Relaxed structures from a DFT study of a Si dangling bond (backed by two Si and one O) near the interface of HfO2/SiO2 on Si(001)

They can include metastable forms and reference structures, such as a clean host or a free molecule. Learned potentials proposed many of the starting structures, and made any amorphous part.

A reaction's end (H7Hf33NO130Si122), relaxed in r2SCAN:
293
Lattice="10.8885 0 0 0 10.8885 0 1.0762 -0.3654 37.9438" pbc="T T T"
O 2.86 2.722 0.122
O 8.323 8.105 0.178
Si 9.465 9.262 0.247
Si 4.038 3.849 0.271
Si 1.596 1.727 0.399
Si 2.008 7.041 0.358
Si 4.108 9.379 0.398
Si 7.514 1.79 0.55
Si 7.204 6.964 0.479
Si 9.185 3.57 0.585
Si 0.246 8.139 1.524
Si 2.829 0.043 1.593
Si 5.679 2.772 1.635
Si 8.488 0.012 1.696
Si 3.033 5.455 1.702
Si 5.636 8.187 1.725
Si 0.105 2.756 1.835
Si 8.312 5.376 1.777
Si 4.275 1.367 2.956
Si 9.789 6.784 2.978
Si 1.534 9.521 2.981
Si 7.038 9.563 3.028
Si 1.566 4.148 3.051
Si 6.931 4.093 3.142
Si 4.347 6.794 3.111
Si 9.788 1.285 3.176
Si 8.407 8.155 4.349
Si 5.632 0.016 4.364
Si 2.932 2.728 4.357
Si 8.354 2.695 4.423
Si 0.219 5.478 4.42
Si 2.916 8.178 4.369
Si 5.649 5.456 4.517
Si 0.26 10.825 4.476
Si 4.29 9.531 5.746
Si 6.984 1.35 5.764
Si 1.612 1.361 5.771
Si 4.254 4.068 5.785
Si 9.74 4.08 5.757
Si 1.572 6.83 5.764
Si 7.062 6.825 5.787
Si 9.737 9.484 5.779
Si 2.956 0.006 7.143
Si 8.362 -0.019 7.098
Si 0.219 2.715 7.116
Si 5.639 2.715 7.121
Si 8.399 5.437 7.144
Si 2.912 5.458 7.12
Si 0.207 8.141 7.144
Si 5.664 8.179 7.122
Si 9.721 1.344 8.457
Si 4.319 1.365 8.512
Si 1.565 4.101 8.481
Si 7.006 4.067 8.476
Si 4.296 6.797 8.477
Si 9.745 6.793 8.525
Si 1.575 9.51 8.475
Si 7.027 9.533 8.494
Si 11.059 -0.047 9.804
Si 8.35 2.687 9.832
Si 2.961 2.77 9.827
Si 5.657 5.432 9.838
Si 2.952 8.168 9.843
Si 5.693 0.01 9.865
Si 11.098 5.427 9.875
Si 8.367 8.162 9.868
Si 1.57 1.345 11.046
Si 9.683 4.059 11.18
Si 1.582 6.813 11.205
Si 6.99 6.796 11.212
Si 4.351 9.52 11.198
Si 7.034 1.343 11.28
Si 4.335 4.096 11.256
Si 9.711 9.52 11.255
Si 2.96 0.068 12.409
Si 11.058 2.606 12.395
Si 8.333 5.432 12.563
Si 2.977 5.508 12.577
Si 5.679 8.16 12.627
Si 11.099 8.154 12.577
Si 8.336 -0.056 12.693
Si 5.691 2.719 12.652
Si 1.543 3.998 13.624
Si 1.654 9.601 13.763
Si 4.291 1.307 13.924
Si 9.786 1.315 13.93
Si 9.711 6.773 13.928
Si 7.018 4.109 14.041
Si 4.237 6.917 14.049
Si 7.003 9.463 14.149
Si 2.638 2.529 15.043
Si 11.011 5.16 15.013
Si 0.562 0.204 15.191
Si 8.765 2.98 15.195
Si 3.28 8.787 15.242
Si 5.104 10.398 15.235
Si 5.824 5.751 15.312
H 0.549 7.844 15.545
Si 8.215 7.813 15.462
O 1.579 1.415 15.588
O 9.911 4.079 15.666
H 10.895 8.336 15.656
O 7.027 6.748 15.793
N 1.318 5.889 16.005
H 2.198 5.402 16.09
O 3.029 3.348 16.403
O 8.22 2.199 16.528
H 5.389 -0.055 16.634
O 5.064 5.4 16.718
O 2.531 8.738 16.741
O 11.23 10.357 16.651
H 1.133 6.419 16.841
O 8.883 8.086 16.957
Si 1.295 9.407 17.582
O 6.489 3.576 17.857
Si 7.867 2.738 18.011
Si 2.591 3.345 17.966
O 10.073 5.929 17.978
Si 5.306 4.644 18.12
O 1.073 3.932 18.151
Si 9.777 7.516 18.197
O 11.22 8.261 18.217
O 2.702 1.848 18.539
O 9.22 3.501 18.521
O 3.83 4.175 18.643
Si 10.509 4.505 18.664
O 1.952 10.236 18.803
O 7.431 1.541 18.982
O 5.931 5.574 19.292
Si 2.085 0.772 19.562
O 9.004 7.745 19.631
O 0.597 1.333 19.919
O 6.678 10.098 19.986
O 10.712 4.796 20.231
Si 7.542 0.574 20.259
O 9.145 0.301 20.416
Si 6.377 5.209 20.81
O 2.964 0.625 20.902
Si 10.397 1.07 21.059
O 7.823 4.558 21.088
Si 9.197 8.012 21.226
Hf 5.997 8.831 21.315
O 5.278 4.177 21.447
O 6.375 6.688 21.502
O 10.365 8.98 21.577
O 7.097 1.225 21.661
O 3.252 5.784 21.665
Hf 9.71 4.492 21.838
O 10.028 2.448 21.907
O 4.144 8.26 21.885
O 9.321 6.607 22.087
O 1.546 7.722 22.148
O 7.856 8.594 22.052
O 2.843 3.172 22.186
Si 3.883 4.393 22.203
O 11.033 0.305 22.341
Si 3.01 7.212 22.371
O 5.392 10.305 22.581
Hf 3.151 1.064 22.817
Hf 0.687 9.258 23.122
O 11.288 4.842 23.151
Hf 7.577 6.662 23.331
O 2.577 9.98 23.294
Hf 6.578 0.874 23.546
O 4.908 1.992 23.595
O 1.58 1.838 23.743
O 6.465 5.036 23.82
O 3.834 4.633 23.858
Hf 10.428 1.563 23.965
O 8.404 2.01 24.013
O 8.854 4.889 23.951
O 3.341 7.235 24.046
O 5.876 7.642 24.038
Hf 4.434 9.218 24.125
Hf 1.84 3.854 24.18
Hf 10.424 6.058 24.736
O 11.456 7.852 24.658
O 10.626 10.622 24.734
O 8.722 7.474 24.789
O 6.215 10.17 24.896
Hf 7.498 3.633 25.014
Hf 5.037 5.951 24.986
O 3.713 0.366 25.054
O 10.992 3.099 25.263
O 1.374 5.506 25.472
O 6.58 1.693 25.557
Hf 4.542 2.225 25.734
O 2.714 3.032 25.902
O 5.585 4.037 25.93
Hf 2.152 7.341 26.008
O 3.712 8.797 26.028
O 6.695 6.293 26.326
O 3.755 6.048 26.507
O 8.597 9.788 26.525
O 9.782 6.014 26.61
Hf 6.812 -0.227 26.762
O 1.449 0.794 26.845
Hf 8.292 7.606 26.786
Hf 10.515 10.439 26.789
O 7.991 3.777 26.907
O 1.274 9.139 26.867
Hf 3.014 10.494 26.904
O 9.917 1.471 27.031
Hf 0.932 2.733 27.158
O 4.687 0.902 27.354
O 6.488 8.832 27.558
Hf 6.503 4.932 27.892
O 9.966 7.962 28.022
O 1.941 6.924 28.07
O 7.262 1.147 28.196
O 10.384 3.931 28.203
O 2.234 3.809 28.318
Hf 8.87 2.512 28.377
O 4.9 3.676 28.444
Hf 3.37 5.49 28.49
O 8.016 6.189 28.55
Hf 9.947 5.871 28.751
O 5.217 6.401 28.847
O 2.765 9.74 28.863
O 10.614 10.351 28.871
Hf 0.827 8.528 28.975
Hf 5.593 1.893 29.206
O 0.919 1.883 29.343
O 7.292 3.486 29.404
Hf 5.757 8.342 29.387
O 5.404 10.499 29.66
O 3.722 1.522 29.894
O 11.065 6.951 30.11
Hf 2.351 2.985 30.197
O 9.274 1.898 30.271
O 2.903 5.126 30.377
O 7.372 8.213 30.366
Hf 3.599 10.378 30.519
Hf 10.893 0.505 30.582
O 9.529 4.682 30.737
O 4.394 8.484 30.885
O 0.914 9.376 30.882
O 5.844 2.516 31.236
Hf 7.922 3.258 31.393
O 1.936 0.871 31.6
O 1.047 3.703 31.647
Si 7.702 8.415 31.934
Si 10.569 4.518 31.955
O 3.494 3.392 32.067
O 7.063 4.941 32.069
Hf 11.156 7.881 32.135
O 9.164 7.854 32.196
O 9.873 0.103 32.269
O 2.386 7.225 32.253
O 7.453 9.963 32.303
Si 4.822 2.609 32.509
Hf 2.507 5.197 32.455
O 7.8 1.717 32.621
O 11.227 5.828 32.619
O 3.199 9.848 32.694
O 6.492 7.602 32.754
Si 8.399 0.256 32.914
O 4.25 1.125 32.876
O 4.714 5.955 32.938
Si 2.736 0.486 32.988
Hf 4.046 7.964 32.955
O 9.75 3.602 33.056
Si 6.365 5.948 33.087
O 5.433 3.322 33.842
O 11.186 8.729 33.925
O 1.912 0.785 34.307
O 2.428 5.205 34.415
O 8.253 0.071 34.536
O 7.174 5.842 34.5
Si 9.971 3.445 34.718
O 3.403 7.624 34.811
O 11.497 2.889 35.057
O 8.776 2.516 35.246
O 9.246 7.471 35.232
O 3.476 2.544 35.318
O 9.628 4.919 35.271
Si 1.944 1.963 35.434
Si 5.103 2.8 35.369
Si 2.43 6.458 35.434
Si 10.743 8.143 35.354
Si 7.801 1.246 35.55
O 6.188 1.571 35.512
Si 8.474 6.064 35.464
O 11.811 6.984 35.721
O 5.433 3.807 36.61
O 10.797 9.226 36.595
O 1.853 1.27 36.896
O 2.858 5.885 36.895
O 8.15 0.78 37.047
O 7.854 5.992 36.963
H 5.835 9.585 37.132
H 10.741 3.626 37.198
O 4.103 7.877 37.864

A reaction's end (H7Hf33NO130Si122), relaxed in HSE06:
293
Lattice="10.8885 0 0 0 10.8885 0 1.0762 -0.3654 37.9438" pbc="T T T"
O 2.851 2.723 0.152
O 8.314 8.113 0.206
Si 4.028 3.846 0.287
Si 9.458 9.264 0.262
Si 1.592 1.726 0.418
Si 2 7.051 0.37
Si 4.096 9.39 0.418
Si 7.196 6.973 0.493
Si 7.503 1.795 0.574
Si 9.169 3.57 0.614
Si 0.236 8.143 1.536
Si 2.82 0.05 1.614
Si 8.477 0.013 1.707
Si 5.665 2.776 1.652
Si 3.021 5.46 1.709
Si 5.625 8.193 1.735
Si 0.095 2.758 1.847
Si 8.298 5.383 1.792
Si 4.262 1.376 2.97
Si 9.776 6.792 2.985
Si 1.519 9.528 2.99
Si 7.025 9.57 3.036
Si 6.916 4.102 3.149
Si 1.552 4.157 3.057
Si 4.335 6.8 3.116
Si 9.775 1.289 3.182
Si 5.619 0.023 4.368
Si 2.917 2.737 4.361
Si 8.338 2.702 4.421
Si 0.202 5.486 4.423
Si 2.903 8.186 4.369
Si 8.394 8.162 4.353
Si 5.634 5.463 4.522
Si 0.245 10.832 4.481
Si 4.273 9.541 5.743
Si 1.594 1.37 5.77
Si 6.968 1.361 5.761
Si 4.238 4.078 5.785
Si 9.72 4.088 5.752
Si 1.556 6.843 5.76
Si 7.047 6.834 5.786
Si 9.721 9.494 5.778
Si 2.939 0.016 7.137
Si 8.345 -0.007 7.089
Si 5.623 2.724 7.116
Si 11.087 2.726 7.106
Si 8.381 5.444 7.14
Si 2.894 5.469 7.109
Si 5.647 8.188 7.112
Si 11.083 8.156 7.139
Si 9.7 1.357 8.444
Si 4.298 1.377 8.502
Si 1.545 4.112 8.462
Si 6.983 4.079 8.47
Si 4.275 6.81 8.461
Si 9.734 6.803 8.508
Si 1.559 9.525 8.473
Si 7.008 9.544 8.478
Si 5.669 0.014 9.844
Si 11.04 -0.024 9.793
Si 8.331 2.7 9.818
Si 2.934 2.785 9.808
Si 5.624 5.444 9.822
Si 2.938 8.178 9.832
Si 8.353 8.171 9.839
Si 11.09 5.443 9.856
Si 1.546 1.371 11.039
Si 7.005 1.351 11.248
Si 4.286 4.118 11.239
Si 9.674 4.079 11.151
Si 1.575 6.82 11.194
Si 6.965 6.814 11.173
Si 4.336 9.524 11.187
Si 9.692 9.532 11.222
Si 2.933 0.072 12.381
Si 11.048 2.654 12.392
Si 8.313 5.453 12.506
Si 11.092 8.175 12.54
Si 8.312 -0.054 12.645
Si 5.64 2.725 12.596
Si 2.958 5.535 12.598
Si 5.671 8.159 12.607
Si 1.512 4.044 13.674
Si 1.633 9.6 13.742
Si 4.257 1.314 13.883
Si 9.756 1.319 13.866
Si 6.983 4.111 13.944
Si 9.69 6.813 13.859
Si 4.242 6.94 14.064
Si 6.998 9.474 14.112
Si 2.601 2.513 15.026
Si 10.848 5.15 14.981
Si 0.509 0.203 15.135
Si 8.661 2.937 15.114
Si 3.273 8.814 15.213
Si 5.098 10.413 15.175
Si 5.864 5.735 15.269
Si 8.231 7.834 15.424
O 1.533 1.402 15.557
O 9.759 4.063 15.585
O 7.049 6.758 15.723
H 0.642 5.765 16.114
O 3.035 3.309 16.383
O 8.136 2.176 16.461
H 2.866 5.488 16.54
H 5.387 -0.034 16.57
O 11.103 10.342 16.572
O 5.246 5.251 16.696
O 2.552 9.052 16.697
N 2.773 6.465 16.768
O 8.908 8.05 16.919
H 1.894 6.613 17.241
H 3.508 6.698 17.418
Si 1.23 9.489 17.523
Si 2.601 3.339 17.942
Si 7.911 2.646 17.987
O 6.504 3.433 18.013
O 10.068 5.901 18.016
O 1.096 3.97 18.082
Si 5.368 4.553 18.134
O 11.266 8.219 18.075
Si 9.816 7.496 18.152
O 9.263 3.438 18.44
O 2.659 1.853 18.538
O 3.866 4.131 18.611
Si 10.521 4.466 18.643
O 1.771 10.289 18.813
O 7.586 1.393 18.921
O 5.951 5.533 19.286
Si 2.018 0.804 19.568
O 9.09 7.782 19.604
O 11.447 1.41 19.958
O 6.699 10.051 19.986
O 10.717 4.685 20.218
Si 7.574 0.515 20.259
O 9.163 0.241 20.516
Si 6.386 5.178 20.81
O 2.919 0.627 20.887
Si 10.399 1.065 21.109
O 7.827 4.531 21.102
Si 9.225 7.997 21.21
Hf 6.008 8.793 21.313
O 5.276 4.166 21.451
O 6.378 6.658 21.494
O 7.076 1.213 21.62
O 10.37 8.958 21.639
O 3.256 5.777 21.681
Hf 9.721 4.476 21.842
O 4.154 8.244 21.874
O 10.016 2.426 21.969
O 9.329 6.578 22.048
O 7.871 8.549 22.028
O 2.844 3.174 22.197
Si 3.888 4.387 22.213
O 1.563 7.718 22.169
O 11.081 0.304 22.364
Si 3.025 7.208 22.382
O 5.432 10.266 22.581
Hf 3.126 1.061 22.802
Hf 0.71 9.254 23.148
O 11.287 4.833 23.162
Hf 7.593 6.646 23.317
O 2.61 9.974 23.294
Hf 6.581 0.869 23.519
O 4.893 1.955 23.575
O 1.587 1.847 23.759
O 6.478 5.029 23.832
O 3.847 4.623 23.866
O 8.862 4.883 23.95
Hf 10.44 1.562 23.992
O 8.404 1.99 24.024
O 5.894 7.629 24.031
O 3.364 7.233 24.053
Hf 4.454 9.215 24.133
Hf 1.848 3.857 24.196
Hf 10.433 6.05 24.744
O 11.47 7.845 24.677
O 10.646 10.619 24.75
O 8.734 7.451 24.782
O 6.224 10.18 24.897
Hf 7.501 3.625 25.023
Hf 5.054 5.944 24.995
O 3.712 0.359 25.075
O 11.002 3.099 25.279
O 6.57 1.699 25.533
O 1.383 5.506 25.474
Hf 4.541 2.211 25.716
O 2.718 3.031 25.911
O 5.591 4.032 25.938
Hf 2.168 7.337 26.022
O 3.718 8.799 26.032
O 6.701 6.293 26.336
O 3.766 6.048 26.515
O 8.611 9.781 26.524
O 9.787 6.013 26.616
Hf 6.831 -0.225 26.757
Hf 8.307 7.598 26.785
Hf 10.53 10.438 26.803
O 1.458 0.79 26.864
O 7.99 3.773 26.916
O 1.29 9.139 26.883
Hf 3.023 10.492 26.919
O 9.929 1.469 27.042
Hf 0.942 2.729 27.176
O 4.694 0.919 27.355
O 6.506 8.846 27.566
Hf 6.515 4.937 27.902
O 9.983 7.954 28.022
O 1.956 6.922 28.076
O 7.263 1.157 28.186
O 10.387 3.93 28.211
O 2.242 3.806 28.331
Hf 8.875 2.512 28.384
O 4.912 3.699 28.472
Hf 3.387 5.485 28.5
O 8.028 6.195 28.551
Hf 9.959 5.874 28.754
O 5.224 6.416 28.854
O 2.778 9.738 28.882
O 10.626 10.344 28.878
Hf 0.84 8.526 28.984
Hf 5.598 1.897 29.208
O 0.925 1.884 29.362
O 7.301 3.481 29.413
Hf 5.771 8.355 29.395
O 5.409 10.508 29.658
O 3.732 1.528 29.903
O 11.07 6.951 30.114
Hf 2.358 2.988 30.211
O 9.271 1.886 30.271
O 2.904 5.121 30.383
O 7.381 8.233 30.379
Hf 3.615 10.388 30.532
Hf 10.896 0.501 30.59
O 9.544 4.663 30.764
O 4.42 8.504 30.902
O 0.907 9.372 30.889
O 5.856 2.508 31.248
Hf 7.931 3.255 31.404
O 1.945 0.863 31.608
O 1.066 3.703 31.669
Si 7.718 8.421 31.944
Si 10.586 4.51 31.978
O 3.512 3.4 32.068
O 7.074 4.934 32.092
Hf 11.166 7.877 32.145
O 9.177 7.858 32.196
O 9.883 0.109 32.281
O 2.405 7.228 32.261
O 7.471 9.964 32.327
Si 4.83 2.608 32.516
Hf 2.522 5.202 32.464
O 7.82 1.719 32.634
O 11.247 5.827 32.62
O 3.212 9.853 32.703
O 6.515 7.601 32.76
Si 8.415 0.26 32.93
O 4.25 1.128 32.877
Si 2.741 0.485 32.997
O 4.737 5.967 32.951
Hf 4.062 7.968 32.965
O 9.781 3.603 33.089
Si 6.384 5.953 33.1
O 5.429 3.312 33.856
O 11.184 8.722 33.937
O 1.918 0.789 34.314
O 2.445 5.223 34.422
O 7.19 5.85 34.512
O 8.266 0.078 34.551
Si 9.989 3.443 34.748
O 3.422 7.635 34.819
O 11.512 2.888 35.094
O 3.485 2.527 35.338
O 8.797 2.51 35.265
O 9.629 4.912 35.302
O 9.263 7.462 35.251
Si 5.109 2.79 35.382
Si 2.45 6.473 35.442
Si 10.753 8.142 35.368
O 6.202 1.573 35.519
Si 1.954 1.952 35.454
Si 8.483 6.064 35.483
Si 7.814 1.249 35.565
O 11.832 6.998 35.73
O 5.43 3.79 36.629
O 10.797 9.219 36.612
O 1.865 1.254 36.91
O 2.869 5.903 36.904
O 7.854 6.003 36.977
O 8.148 0.793 37.066
H 10.719 3.62 37.224
H 5.815 9.598 37.15
O 4.087 7.895 37.893

A reaction's end (H7Hf33NO130Si122), relaxed in HSE06:
293
Lattice="10.8885 0 0 0 10.8885 0 1.0762 -0.3654 37.9438" pbc="T T T"
O 2.862 2.71 0.155
O 8.325 8.1 0.211
Si 4.036 3.836 0.29
Si 9.466 9.254 0.265
Si 1.6 1.715 0.42
Si 2.008 7.042 0.371
Si 4.107 9.378 0.423
Si 7.204 6.963 0.498
Si 7.511 1.786 0.576
Si 9.178 3.559 0.619
Si 0.246 8.134 1.54
Si 2.83 0.039 1.617
Si 8.486 0.003 1.71
Si 5.675 2.767 1.657
Si 3.029 5.449 1.71
Si 5.635 8.182 1.742
Si 8.307 5.372 1.797
Si 0.105 2.746 1.851
Si 4.273 1.364 2.975
Si 9.788 6.78 2.989
Si 1.531 9.516 2.995
Si 7.037 9.558 3.041
Si 1.564 4.144 3.059
Si 4.344 6.787 3.121
Si 9.786 1.277 3.187
Si 6.927 4.09 3.156
Si 5.632 0.011 4.374
Si 2.929 2.726 4.366
Si 8.352 2.69 4.428
Si 0.216 5.472 4.426
Si 2.914 8.173 4.375
Si 8.406 8.15 4.358
Si 5.644 5.452 4.528
Si 0.257 10.819 4.487
Si 4.287 9.527 5.749
Si 6.983 1.346 5.768
Si 1.609 1.358 5.775
Si 4.25 4.065 5.792
Si 9.738 4.075 5.759
Si 1.569 6.826 5.766
Si 7.06 6.822 5.792
Si 9.734 9.479 5.785
Si 2.954 0.003 7.142
Si 8.36 -0.021 7.098
Si 0.216 2.712 7.115
Si 5.637 2.711 7.121
Si 8.397 5.433 7.143
Si 2.909 5.456 7.12
Si 0.206 8.136 7.144
Si 5.662 8.176 7.122
Si 9.718 1.342 8.453
Si 4.317 1.362 8.508
Si 1.562 4.098 8.476
Si 7.004 4.064 8.472
Si 4.294 6.795 8.473
Si 9.744 6.789 8.521
Si 1.573 9.506 8.47
Si 7.024 9.531 8.49
Si 11.057 -0.049 9.793
Si 8.347 2.685 9.825
Si 2.959 2.769 9.818
Si 5.654 5.429 9.827
Si 2.951 8.168 9.836
Si 5.691 0.007 9.857
Si 11.097 5.424 9.867
Si 8.365 8.161 9.858
Si 1.567 1.342 11.031
Si 4.332 4.095 11.243
Si 9.681 4.059 11.168
Si 1.581 6.811 11.192
Si 6.986 6.795 11.196
Si 4.35 9.518 11.188
Si 9.709 9.52 11.24
Si 7.031 1.342 11.269
Si 2.96 0.069 12.392
Si 11.055 2.602 12.376
Si 8.332 5.436 12.543
Si 5.688 2.719 12.636
Si 2.977 5.509 12.561
Si 5.678 8.156 12.612
Si 11.097 8.154 12.555
Si 8.334 -0.059 12.676
Si 1.54 3.997 13.6
Si 1.652 9.598 13.739
Si 4.287 1.307 13.904
Si 9.783 1.314 13.909
Si 9.709 6.78 13.905
Si 7.017 4.112 14.014
Si 4.239 6.915 14.035
Si 7.002 9.458 14.127
Si 2.632 2.529 15.021
Si 11.001 5.16 14.978
Si 0.562 0.201 15.161
Si 8.759 2.983 15.168
Si 3.281 8.788 15.213
Si 5.103 10.395 15.204
Si 5.833 5.75 15.294
Si 8.217 7.815 15.445
H 0.556 7.836 15.496
O 1.575 1.412 15.551
O 9.901 4.083 15.625
H 10.909 8.341 15.603
O 7.031 6.751 15.765
N 1.304 5.887 15.971
H 2.175 5.39 16.066
O 3.01 3.344 16.385
O 8.211 2.212 16.503
H 5.389 -0.063 16.603
O 11.235 10.355 16.619
O 5.088 5.386 16.703
O 2.539 8.746 16.713
H 1.114 6.416 16.804
O 8.886 8.081 16.94
Si 1.302 9.413 17.551
Si 2.582 3.351 17.949
O 6.478 3.551 17.863
Si 7.869 2.735 17.991
O 10.085 5.941 17.977
O 1.07 3.945 18.14
Si 5.308 4.634 18.107
Si 9.787 7.525 18.182
O 11.227 8.271 18.186
O 2.684 1.86 18.532
O 9.214 3.517 18.488
O 3.826 4.177 18.614
Si 10.505 4.511 18.652
O 1.956 10.246 18.771
O 7.464 1.529 18.962
O 5.93 5.558 19.283
Si 2.076 0.773 19.544
O 9.025 7.763 19.619
O 0.583 1.312 19.91
O 6.672 10.102 19.972
Si 7.54 0.572 20.248
O 10.694 4.777 20.221
O 9.137 0.291 20.43
Si 6.365 5.207 20.805
O 2.952 0.634 20.884
Si 10.392 1.063 21.058
O 7.806 4.559 21.098
Si 9.195 8.008 21.218
Hf 5.991 8.828 21.294
O 5.261 4.187 21.446
O 6.36 6.686 21.49
O 7.083 1.226 21.642
O 10.351 8.971 21.609
O 3.24 5.794 21.674
Hf 9.699 4.489 21.834
O 10.027 2.441 21.902
O 4.146 8.263 21.885
O 7.845 8.578 22.029
O 9.309 6.6 22.069
O 2.837 3.185 22.191
Si 3.874 4.405 22.207
O 1.551 7.739 22.151
O 11.032 0.305 22.34
Si 3.01 7.224 22.375
O 5.413 10.288 22.579
Hf 3.133 1.072 22.799
Hf 0.691 9.265 23.13
O 11.266 4.835 23.155
Hf 7.567 6.662 23.32
O 2.586 9.99 23.287
Hf 6.575 0.877 23.53
O 4.891 1.973 23.581
O 1.571 1.85 23.73
O 6.46 5.04 23.829
O 3.829 4.64 23.859
O 8.844 4.894 23.946
Hf 10.427 1.572 23.957
O 8.397 2.017 24.008
O 3.341 7.246 24.047
O 5.873 7.637 24.044
Hf 4.438 9.223 24.125
Hf 1.832 3.861 24.184
Hf 10.414 6.063 24.731
O 11.452 7.858 24.661
O 10.63 10.64 24.737
O 8.714 7.464 24.782
O 6.212 10.184 24.896
Hf 7.49 3.638 25.02
Hf 5.036 5.95 24.996
O 3.704 0.366 25.066
O 10.994 3.094 25.266
O 6.569 1.705 25.535
O 1.365 5.515 25.46
Hf 4.533 2.219 25.718
O 2.707 3.034 25.896
O 5.577 4.038 25.935
Hf 2.148 7.345 26.011
O 3.702 8.805 26.025
O 6.689 6.294 26.335
O 3.745 6.055 26.511
O 8.602 9.79 26.523
O 9.776 6.021 26.607
Hf 6.819 -0.221 26.759
Hf 8.293 7.604 26.784
Hf 10.52 10.451 26.792
O 1.45 0.797 26.858
O 7.977 3.778 26.915
O 1.274 9.145 26.874
Hf 3.013 10.496 26.913
O 9.922 1.479 27.047
Hf 0.929 2.734 27.165
O 4.686 0.918 27.35
O 6.498 8.847 27.565
Hf 6.503 4.941 27.903
O 9.968 7.955 28.022
O 1.935 6.926 28.068
O 7.254 1.161 28.187
O 10.378 3.937 28.205
O 2.234 3.808 28.322
Hf 8.865 2.52 28.384
O 4.903 3.697 28.469
Hf 3.369 5.492 28.494
O 8.017 6.196 28.55
Hf 9.949 5.88 28.748
O 5.209 6.418 28.849
O 2.767 9.74 28.874
O 10.617 10.349 28.87
Hf 0.826 8.531 28.977
Hf 5.59 1.9 29.208
O 0.917 1.889 29.361
O 7.291 3.486 29.415
Hf 5.762 8.356 29.395
O 5.398 10.507 29.654
O 3.723 1.528 29.901
O 11.059 6.955 30.111
Hf 2.351 2.992 30.204
O 9.263 1.889 30.27
O 2.891 5.125 30.377
O 7.371 8.233 30.38
Hf 3.602 10.387 30.527
Hf 10.888 0.504 30.584
O 9.539 4.661 30.766
O 4.409 8.504 30.899
O 0.901 9.375 30.883
O 5.851 2.506 31.249
Hf 7.925 3.257 31.404
O 1.938 0.863 31.606
O 1.063 3.703 31.668
Si 7.712 8.423 31.945
Si 10.583 4.509 31.978
O 3.511 3.405 32.062
O 7.07 4.935 32.095
Hf 11.16 7.879 32.142
O 9.172 7.862 32.195
O 9.878 0.11 32.276
O 2.4 7.229 32.26
O 7.465 9.967 32.326
Si 4.825 2.609 32.516
Hf 2.518 5.204 32.461
O 7.818 1.722 32.636
O 11.243 5.828 32.616
O 3.206 9.854 32.701
O 6.51 7.604 32.764
Si 8.412 0.262 32.929
O 4.241 1.131 32.878
Si 2.734 0.486 32.995
O 4.733 5.969 32.952
Hf 4.057 7.97 32.965
O 9.783 3.602 33.093
Si 6.381 5.955 33.104
O 5.425 3.31 33.857
O 11.181 8.718 33.937
O 1.914 0.789 34.315
O 2.442 5.221 34.419
O 7.187 5.851 34.516
O 8.267 0.077 34.55
Si 9.99 3.441 34.751
O 3.418 7.634 34.819
O 11.512 2.886 35.1
O 3.485 2.524 35.342
O 8.798 2.507 35.268
O 9.628 4.91 35.304
O 9.261 7.46 35.255
Si 5.109 2.786 35.383
Si 2.448 6.47 35.441
Si 10.752 8.138 35.37
O 6.204 1.569 35.518
Si 1.955 1.949 35.457
Si 8.481 6.061 35.486
Si 7.816 1.246 35.566
O 11.831 6.992 35.731
O 5.434 3.783 36.632
O 10.799 9.213 36.615
O 1.87 1.247 36.913
O 2.871 5.899 36.903
O 7.856 5.998 36.981
O 8.15 0.788 37.067
H 10.727 3.613 37.229
H 5.831 9.586 37.157
O 4.098 7.883 37.896
